Relaxed structures: Ti6N

In Ti6N, one N atom in 4 was replaced by C or O. All runs used one cell of 28 atoms, in which the atoms and the lattice relaxed.

Ti6N (started in P-31m), relaxed in HSE06:
{"group": "C2/m", "cell": {"a": 5.091, "b": 8.817, "c": 4.732, "beta": 90.02}, "sites": [["N", "2a", 0, 0, 0], ["Ti", "4i", 0.1733, 0.5, 0.7397], ["Ti", "8j", 0.1634, 0.1633, 0.7397]]}

C substituting for N in Ti6N (P-31m), 1 in 4, relaxed in r2SCAN:
{"group": "C2/m", "cell": {"a": 10.831, "b": 8.872, "c": 10.243, "beta": 118.21}, "sites": [["C", "2a", 0, 0, 0], ["N", "2c", 0, 0, 0.5], ["N", "4i", 0.0007, 0.5, 0.2501], ["Ti", "4i", 0.1282, 0.5, 0.9773], ["Ti", "4i", 0.129, 0.5, 0.4774], ["Ti", "4i", 0.1293, 0, 0.7281], ["Ti", "4i", 0.1315, 0, 0.2306], ["Ti", "8j", 0.1279, 0.3367, 0.732], ["Ti", "8j", 0.1292, 0.1633, 0.4833], ["Ti", "8j", 0.1299, 0.3366, 0.233], ["Ti", "8j", 0.1309, 0.1645, 0.9832]]}

C substituting for N in Ti6N (P-31m), 1 in 4, relaxed in PBEsol:
{"group": "C2/m", "cell": {"a": 10.732, "b": 8.786, "c": 10.144, "beta": 118.2}, "sites": [["C", "2a", 0, 0, 0], ["N", "2c", 0, 0, 0.5], ["N", "4i", 0.0007, 0.5, 0.25], ["Ti", "4i", 0.1278, 0.5, 0.9775], ["Ti", "4i", 0.1287, 0.5, 0.4776], ["Ti", "4i", 0.1289, 0, 0.7282], ["Ti", "4i", 0.1313, 0, 0.231], ["Ti", "8j", 0.1274, 0.3364, 0.7317], ["Ti", "8j", 0.1288, 0.1637, 0.483], ["Ti", "8j", 0.1297, 0.3363, 0.2327], ["Ti", "8j", 0.1308, 0.165, 0.9829]]}

C substituting for N in Ti6N (P-31m), 1 in 4, relaxed in HSE06:
{"group": "C2/m", "cell": {"a": 10.785, "b": 8.829, "c": 10.196, "beta": 118.22}, "sites": [["C", "2a", 0, 0, 0], ["N", "2c", 0, 0, 0.5], ["N", "4i", 0.0007, 0.5, 0.2501], ["Ti", "4i", 0.1293, 0.5, 0.9778], ["Ti", "4i", 0.1299, 0.5, 0.4778], ["Ti", "4i", 0.1302, 0, 0.7285], ["Ti", "4i", 0.1321, 0, 0.2307], ["Ti", "8j", 0.1291, 0.3368, 0.7327], ["Ti", "8j", 0.1302, 0.1632, 0.4838], ["Ti", "8j", 0.1308, 0.3367, 0.2336], ["Ti", "8j", 0.1316, 0.1643, 0.9837]]}

O substituting for N in Ti6N (P-31m), 1 in 4, relaxed in r2SCAN:
{"group": "C2/m", "cell": {"a": 10.779, "b": 8.855, "c": 10.225, "beta": 118.32}, "sites": [["N", "2c", 0, 0, 0.5], ["N", "4i", 0.0004, 0.5, 0.7503], ["O", "2a", 0, 0, 0], ["Ti", "4i", 0.129, 0, 0.7282], ["Ti", "4i", 0.1291, 0.5, 0.4779], ["Ti", "4i", 0.1301, 0.5, 0.9787], ["Ti", "4i", 0.1304, 0, 0.2303], ["Ti", "8j", 0.1289, 0.3364, 0.2325], ["Ti", "8j", 0.1293, 0.1635, 0.4827], ["Ti", "8j", 0.1301, 0.3363, 0.7336], ["Ti", "8j", 0.1303, 0.1649, 0.9826]]}

O substituting for N in Ti6N (P-31m), 1 in 4, relaxed in PBEsol:
{"group": "C2/m", "cell": {"a": 10.685, "b": 8.768, "c": 10.125, "beta": 118.29}, "sites": [["N", "2c", 0, 0, 0.5], ["N", "4i", 0.0004, 0.5, 0.7502], ["O", "2a", 0, 0, 0], ["Ti", "4i", 0.1286, 0, 0.7284], ["Ti", "4i", 0.1287, 0.5, 0.4782], ["Ti", "4i", 0.1297, 0, 0.2302], ["Ti", "4i", 0.1298, 0.5, 0.9789], ["Ti", "8j", 0.1285, 0.336, 0.2321], ["Ti", "8j", 0.129, 0.1638, 0.4822], ["Ti", "8j", 0.1297, 0.1653, 0.982], ["Ti", "8j", 0.1298, 0.3358, 0.7333]]}

O substituting for N in Ti6N (P-31m), 1 in 4, relaxed in HSE06:
{"group": "C2/m", "cell": {"a": 10.731, "b": 8.813, "c": 10.174, "beta": 118.29}, "sites": [["N", "2c", 0, 0, 0.5], ["N", "4i", 0.0004, 0.5, 0.7503], ["O", "2a", 0, 0, 0], ["Ti", "4i", 0.1302, 0, 0.7286], ["Ti", "4i", 0.1304, 0.5, 0.4783], ["Ti", "4i", 0.1314, 0.5, 0.9792], ["Ti", "4i", 0.1321, 0, 0.2311], ["Ti", "8j", 0.1302, 0.3366, 0.2332], ["Ti", "8j", 0.1304, 0.1636, 0.4834], ["Ti", "8j", 0.1312, 0.3362, 0.7341], ["Ti", "8j", 0.1318, 0.165, 0.9834]]}
